Relaxed surfaces of NbSi (I41/amd)

Miller indices refer to the conventional cell with roughly a = 3.6 Å, c = 18.8 Å. A slab's termination, or an adsorbate's site, needn't be the most stable one. Unless it was free, the lattice is the bulk crystal's, which may come from another functional.

A (112) slab (16 Nb and 16 Si atoms), relaxed in RPBE:
32
Lattice="5.1423 0 0 0 9.8776 0 0 0 23.0578" pbc="T T F"
Si 4.377 0.998 7.274
Si 3.337 5.937 7.274
Nb 1.865 1.543 7.827
Nb 0.706 6.481 7.827
Si 1.927 4.119 7.894
Si 0.645 9.058 7.894
Nb 4.503 3.482 8.194
Nb 3.211 8.421 8.194
Si 1.837 0.179 9.923
Si 0.734 5.118 9.923
Nb 4.447 0.812 10.053
Nb 3.267 5.75 10.053
Nb 1.941 2.769 10.486
Nb 0.63 7.708 10.486
Si 4.502 3.334 10.722
Si 3.212 8.273 10.722
Si 3.212 4.536 12.336
Si 4.502 9.475 12.336
Nb 1.941 0.162 12.572
Nb 0.63 5.1 12.572
Nb 4.447 2.119 13.005
Nb 3.267 7.058 13.005
Si 1.837 2.752 13.135
Si 0.734 7.69 13.135
Nb 3.211 4.388 14.864
Nb 4.503 9.326 14.864
Nb 1.865 1.388 15.231
Si 0.645 3.75 15.164
Nb 0.706 6.327 15.231
Si 1.927 8.689 15.164
Si 4.377 1.933 15.784
Si 3.337 6.872 15.784

A (112) slab with H added as an adsorbate (1 H, 32 Nb and 32 Si atoms), relaxed in RPBE with the first 32 atoms held:
65
Lattice="-10.2847 0 0 -5.1423 -9.8776 0 0 0 23.0578" pbc="T T F"
Si -11.05 -8.88 6.024
Si -5.908 -8.88 6.024
Si -12.09 -3.941 6.024
Si -6.948 -3.941 6.024
Nb -13.562 -8.335 6.577
Nb -8.419 -8.335 6.577
Si -8.358 -5.758 6.644
Si -3.216 -5.758 6.644
Nb -9.579 -3.396 6.577
Nb -4.437 -3.396 6.577
Si -9.64 -0.819 6.644
Si -4.498 -0.819 6.644
Nb -10.924 -6.395 6.944
Nb -5.782 -6.395 6.944
Nb -7.074 -1.457 6.944
Nb -1.932 -1.457 6.944
Si -13.59 -9.698 8.673
Si -8.447 -9.698 8.673
Si -9.551 -4.76 8.673
Si -4.409 -4.76 8.673
Nb -10.98 -9.066 8.803
Nb -5.838 -9.066 8.803
Nb -12.16 -4.127 8.803
Nb -7.018 -4.127 8.803
Nb -13.486 -7.108 9.236
Nb -8.344 -7.108 9.236
Nb -9.654 -2.169 9.236
Nb -4.512 -2.169 9.236
Si -10.925 -6.544 9.472
Si -5.783 -6.544 9.472
Si -7.073 -1.605 9.472
Si -1.931 -1.605 9.472
Si -12.208 -5.336 11.103
Si -7.075 -5.343 11.084
Si -5.777 -0.411 11.088
Si -0.636 -0.405 11.079
Nb -13.479 -9.724 11.32
Nb -8.346 -9.726 11.325
Nb -9.653 -4.78 11.322
Nb -4.508 -4.782 11.304
Nb -10.982 -7.759 11.757
Nb -5.842 -7.766 11.757
Nb -7.009 -2.826 11.764
Nb -1.866 -2.811 11.762
Si -13.58 -7.134 11.863
Si -8.451 -7.129 11.886
Si -9.543 -2.187 11.889
Si -4.407 -2.209 11.914
Nb -7.098 -5.494 13.616
Nb -12.278 -5.449 13.648
Nb -5.778 -0.548 13.62
Nb -0.624 -0.521 13.602
Si -4.56 -6.167 13.782
Si -9.67 -6.113 13.907
Si -8.345 -1.193 13.916
Si -3.208 -1.165 13.898
Nb -13.571 -8.492 13.964
Nb -8.429 -8.471 13.989
Nb -4.347 -3.588 14.048
Nb -9.555 -3.541 13.997
Si -11.065 -7.938 14.541
Si -6.909 -3.005 14.54
Si -1.723 -2.89 14.522
Si -5.92 -7.941 14.557
H -3.182 -4.744 15.093

A (112) slab with H added as an adsorbate (1 H, 32 Nb and 32 Si atoms), relaxed in RPBE with the first 32 atoms held:
65
Lattice="-10.2847 0 0 -5.1423 -9.8776 0 0 0 23.0578" pbc="T T F"
Si -11.05 -8.88 6.024
Si -5.908 -8.88 6.024
Si -12.09 -3.941 6.024
Si -6.948 -3.941 6.024
Nb -13.562 -8.335 6.577
Nb -8.419 -8.335 6.577
Si -8.358 -5.758 6.644
Si -3.216 -5.758 6.644
Nb -9.579 -3.396 6.577
Nb -4.437 -3.396 6.577
Si -9.64 -0.819 6.644
Si -4.498 -0.819 6.644
Nb -10.924 -6.395 6.944
Nb -5.782 -6.395 6.944
Nb -7.074 -1.457 6.944
Nb -1.932 -1.457 6.944
Si -13.59 -9.698 8.673
Si -8.447 -9.698 8.673
Si -9.551 -4.76 8.673
Si -4.409 -4.76 8.673
Nb -10.98 -9.066 8.803
Nb -5.838 -9.066 8.803
Nb -12.16 -4.127 8.803
Nb -7.018 -4.127 8.803
Nb -13.486 -7.108 9.236
Nb -8.344 -7.108 9.236
Nb -9.654 -2.169 9.236
Nb -4.512 -2.169 9.236
Si -10.925 -6.544 9.472
Si -5.783 -6.544 9.472
Si -7.073 -1.605 9.472
Si -1.931 -1.605 9.472
Si -12.209 -5.339 11.08
Si -7.067 -5.34 11.087
Si -5.782 -0.405 11.081
Si -0.637 -0.403 11.091
Nb -13.485 -9.714 11.321
Nb -8.343 -9.715 11.306
Nb -9.646 -4.778 11.322
Nb -4.502 -4.785 11.302
Nb -10.972 -7.76 11.761
Nb -5.836 -7.756 11.763
Nb -7.02 -2.817 11.759
Nb -1.866 -2.828 11.792
Si -13.586 -7.121 11.882
Si -8.441 -7.125 11.89
Si -9.549 -2.188 11.894
Si -4.418 -2.205 11.885
Nb -12.185 -5.503 13.591
Nb -7.049 -5.468 13.617
Nb -0.632 -0.551 13.624
Nb -5.784 -0.537 13.608
Si -3.207 -1.142 13.794
Si -9.615 -6.116 13.931
Si -4.476 -6.108 13.92
Si -8.353 -1.185 13.927
Nb -13.548 -8.483 13.976
Nb -8.405 -8.466 13.999
Nb -9.58 -3.547 13.999
Nb -4.411 -3.522 14.038
Si -11.032 -7.938 14.534
Si -5.889 -7.932 14.537
Si -6.933 -2.99 14.553
Si -1.786 -2.988 14.551
H -3.145 -3.211 15.544

A (112) slab with H added as an adsorbate (1 H, 32 Nb and 32 Si atoms), relaxed in RPBE with the first 32 atoms held:
65
Lattice="-10.2847 0 0 -5.1423 -9.8776 0 0 0 23.0578" pbc="T T F"
Si -11.05 -8.88 6.024
Si -5.908 -8.88 6.024
Si -12.09 -3.941 6.024
Si -6.948 -3.941 6.024
Nb -13.562 -8.335 6.577
Nb -8.419 -8.335 6.577
Si -8.358 -5.758 6.644
Si -3.216 -5.758 6.644
Nb -9.579 -3.396 6.577
Nb -4.437 -3.396 6.577
Si -9.64 -0.819 6.644
Si -4.498 -0.819 6.644
Nb -10.924 -6.395 6.944
Nb -5.782 -6.395 6.944
Nb -7.074 -1.457 6.944
Nb -1.932 -1.457 6.944
Si -13.59 -9.698 8.673
Si -8.447 -9.698 8.673
Si -9.551 -4.76 8.673
Si -4.409 -4.76 8.673
Nb -10.98 -9.066 8.803
Nb -5.838 -9.066 8.803
Nb -12.16 -4.127 8.803
Nb -7.018 -4.127 8.803
Nb -13.486 -7.108 9.236
Nb -8.344 -7.108 9.236
Nb -9.654 -2.169 9.236
Nb -4.512 -2.169 9.236
Si -10.925 -6.544 9.472
Si -5.783 -6.544 9.472
Si -7.073 -1.605 9.472
Si -1.931 -1.605 9.472
Si -12.217 -5.346 11.087
Si -7.07 -5.341 11.086
Si -5.785 -0.403 11.086
Si -0.643 -0.402 11.086
Nb -13.488 -9.726 11.28
Nb -8.348 -9.715 11.317
Nb -9.654 -4.773 11.324
Nb -4.51 -4.778 11.322
Nb -10.994 -7.758 11.771
Nb -5.823 -7.76 11.763
Nb -7.013 -2.821 11.758
Nb -1.873 -2.823 11.758
Si -13.592 -7.133 11.902
Si -8.447 -7.128 11.884
Si -9.545 -2.176 11.892
Si -4.408 -2.186 11.886
Nb -12.217 -5.488 13.621
Nb -7.077 -5.485 13.616
Nb -0.649 -0.551 13.614
Nb -5.78 -0.547 13.614
Si -9.641 -6.125 13.91
Si -4.502 -6.119 13.924
Si -8.366 -1.161 13.944
Si -3.22 -1.183 13.917
Nb -8.414 -8.486 13.985
Nb -9.58 -3.547 13.981
Nb -4.442 -3.542 13.985
Nb -13.551 -8.476 14.093
Si -5.915 -7.937 14.541
Si -6.952 -3 14.529
Si -1.809 -3 14.535
Si -11.026 -7.948 14.566
H -13.643 -8.765 15.883
